Relaxed structures: P4/mmm TiAl(101) on Cmcm Hf3AlN(001)

4 cells of TiAl(101) on 3 of Hf3AlN(001), with [12-1] along [310]; the film is strained by +0.9% and +0.1% in the plane and −0.1% along its normal. The learned potential PET-MAD placed the film on the substrate, for up to three pairs of terminations. DFT then relaxed up to 6 Å on each side of the interface, with the rest of the substrate held and the rest of the film rigid, and the same atoms of each slab alone.

The interface (29 Al, 27 Hf, 9 N and 20 Ti atoms), relaxed in r2SCAN+rVV10:
85
Lattice="4.9422 5.6627 0 -4.9422 5.6627 0 0 0 38.4" pbc="T T F"
Al 0.002 2.787 7.667
Al -1.646 8.45 7.667
Al 1.649 8.45 7.667
Hf -1.649 5.165 7.908
Hf 1.646 5.165 7.908
Hf -0.001 10.828 7.908
Hf -3.296 7.123 9.633
Hf -0.001 7.123 9.633
Hf 3.294 7.123 9.633
N -1.648 5.649 10.036
N 1.647 5.649 10.036
N -0.001 11.312 10.036
Hf -3.296 4.194 10.371
Hf -0.001 4.194 10.371
Hf 3.294 4.194 10.371
Hf 0.001 0.471 12.208
Al -1.646 2.783 12.218
Al 1.649 2.783 12.218
Hf -1.647 6.134 12.208
Hf 1.648 6.134 12.208
Al 0.001 8.445 12.218
Hf -3.295 4.207 14.044
Hf 0 4.207 14.044
Hf 3.295 4.207 14.044
N 0 0 14.416
N -1.647 5.663 14.416
N 1.647 5.663 14.416
Hf -3.295 7.136 14.798
Hf 0 7.138 14.807
Hf 3.296 7.128 14.769
Al -0.009 2.824 16.647
Hf -1.649 5.212 16.588
Hf 1.663 5.235 16.658
Al -1.651 8.545 16.652
Al 1.666 8.496 16.657
Hf -0.007 10.892 16.656
Hf -3.274 7.182 18.606
Hf -0.019 7.182 18.576
N -1.649 5.69 18.7
Hf 3.299 7.121 18.717
N -4.894 5.683 18.921
N 1.609 5.685 18.929
Hf -3.261 4.251 19.119
Hf -0.033 4.265 19.076
Hf 3.305 4.206 19.223
Ti 1.189 5.909 21.142
Ti -4.503 5.923 21.159
Al -1.651 7.329 21.242
Al -1.658 1.954 21.504
Ti 0.825 3.094 21.484
Al -1.651 4.596 21.542
Ti 0.734 8.723 21.504
Al 3.282 4.384 21.843
Ti -0.738 5.957 23.726
Al -3.248 7.313 23.704
Al 1.695 7.347 23.737
Ti -0.809 3.136 23.811
Al 1.658 4.536 23.809
Al -3.268 4.551 23.755
Ti 4.156 5.961 23.809
Ti -0.798 8.713 23.873
Al 0.084 1.692 26.081
Ti -2.387 3.107 26.081
Ti 2.555 3.107 26.081
Al 0.084 4.523 26.081
Ti -2.387 5.939 26.081
Ti 2.555 5.939 26.081
Al 0.084 7.354 26.081
Al 0.084 10.186 26.081
Ti 0.958 3.105 28.364
Al -1.512 4.523 28.389
Al 3.43 4.523 28.389
Ti -3.984 5.937 28.364
Ti 0.958 5.937 28.364
Al -1.512 7.355 28.389
Al 3.43 7.355 28.389
Ti 0.958 8.768 28.364
Ti -0.643 3.104 30.634
Ti -0.643 5.936 30.634
Ti 4.299 5.936 30.634
Ti -0.643 8.767 30.634
Al -3.094 4.518 30.757
Al 1.848 4.518 30.757
Al -3.094 7.349 30.757
Al 1.848 7.349 30.757

The strained slab of P4/mmm TiAl(101) alone (20 Al and 20 Ti atoms), relaxed in r2SCAN+rVV10:
40
Lattice="4.9422 5.6627 0 -4.9422 5.6627 0 0 0 22.4" pbc="T T F"
Al -1.685 4.569 6.535
Al 3.257 4.568 6.535
Al -1.685 7.4 6.535
Al 3.257 7.4 6.535
Ti 0.808 3.153 6.686
Ti -4.134 5.985 6.687
Ti 0.809 5.984 6.687
Ti 0.809 8.816 6.687
Ti -0.773 3.154 8.914
Al -3.236 4.569 8.897
Al 1.706 4.569 8.898
Ti -0.773 5.985 8.914
Ti 4.169 5.985 8.914
Al -3.236 7.401 8.898
Al 1.706 7.401 8.897
Ti -0.773 8.817 8.914
Al 0.109 1.739 11.198
Ti -2.362 3.154 11.198
Ti 2.58 3.154 11.198
Al 0.109 4.57 11.198
Ti -2.362 5.986 11.198
Ti 2.58 5.986 11.198
Al 0.109 7.401 11.198
Al 0.109 10.233 11.198
Al -1.487 1.739 13.506
Ti 0.983 3.152 13.48
Al -1.487 4.57 13.506
Al 3.455 4.57 13.506
Ti -3.959 5.984 13.48
Ti 0.983 5.984 13.48
Al -1.487 7.402 13.506
Ti 0.983 8.815 13.48
Ti -0.619 3.151 15.751
Ti -0.619 5.983 15.751
Ti 4.324 5.983 15.751
Ti -0.619 8.814 15.751
Al -3.07 4.565 15.873
Al 1.873 4.565 15.873
Al -3.07 7.396 15.873
Al 1.873 7.396 15.873

The interface (29 Al, 27 Hf, 9 N and 20 Ti atoms), relaxed in r2SCAN+rVV10:
85
Lattice="4.9422 5.6627 0 -4.9422 5.6627 0 0 0 38.4" pbc="T T F"
Hf -3.292 4.183 7.688
Hf 0.003 4.183 7.688
Hf 3.297 4.183 7.688
N -1.65 5.598 7.847
N 1.645 5.598 7.847
N -0.002 11.261 7.847
Hf -3.297 7.094 8.293
Hf -0.003 7.094 8.293
Hf 3.292 7.094 8.293
Al 0.007 2.844 10.157
Hf -1.645 5.199 10.177
Hf 1.65 5.199 10.177
Al -1.641 8.507 10.157
Al 1.654 8.507 10.157
Hf 0.002 10.862 10.177
Hf -3.295 7.125 12.028
Hf -0.001 7.125 12.028
Hf 3.294 7.125 12.028
N 0 0 12.379
N -1.647 5.663 12.379
N 1.647 5.663 12.379
Hf -3.295 4.207 12.75
Hf 0 4.207 12.75
Hf 3.295 4.207 12.75
Hf -0.001 0.467 14.596
Al -1.629 2.817 14.602
Al 1.641 2.812 14.604
Hf -1.65 6.149 14.604
Hf 1.65 6.166 14.606
Al -0.01 8.476 14.61
Hf -3.283 4.197 16.473
Hf 0.009 4.242 16.478
Hf 3.283 4.206 16.508
N -1.641 5.674 16.802
N 1.651 5.702 16.779
N -0.002 11.321 16.781
Hf -3.311 7.114 17.15
Hf 3.333 7.164 17.145
Hf -0.026 7.191 17.228
Hf -1.647 5.212 19.004
Hf 1.645 5.366 18.978
Hf 0.029 10.762 18.953
Al 0.112 2.856 19.089
Al 1.78 8.441 19.199
Al -1.975 8.45 19.169
Ti -3.628 6.963 21.168
Al -1.256 2.832 21.391
Al 3.671 5.643 21.442
Ti 1.222 4.1 21.459
Ti -3.655 4.303 21.533
Ti 1.235 7.012 21.516
Al -1.133 8.497 21.589
Al -1.155 5.675 21.663
Ti -0.346 1.406 23.667
Al 2.156 2.784 23.741
Ti -0.321 4.218 23.804
Al 2.16 5.628 23.768
Al -2.793 5.686 23.774
Ti -0.269 7.07 23.829
Al 2.161 8.485 23.762
Ti -0.333 9.906 23.807
Al 0.574 2.82 26.071
Ti -1.897 4.235 26.071
Ti 3.046 4.235 26.071
Al -4.368 5.651 26.071
Al 0.574 5.651 26.071
Ti -1.897 7.067 26.071
Ti 3.046 7.067 26.071
Al 0.574 8.482 26.071
Al -1.022 2.82 28.379
Ti -3.494 4.233 28.354
Ti 1.448 4.233 28.354
Al -1.022 5.652 28.379
Al 3.92 5.652 28.379
Ti -3.494 7.065 28.354
Ti 1.448 7.065 28.354
Al -1.022 8.483 28.379
Ti -0.153 1.401 30.624
Ti -0.153 4.232 30.624
Ti -0.153 7.064 30.624
Ti -0.153 9.895 30.624
Al 2.338 2.815 30.747
Al -2.604 5.646 30.747
Al 2.338 5.646 30.747
Al 2.338 8.478 30.747
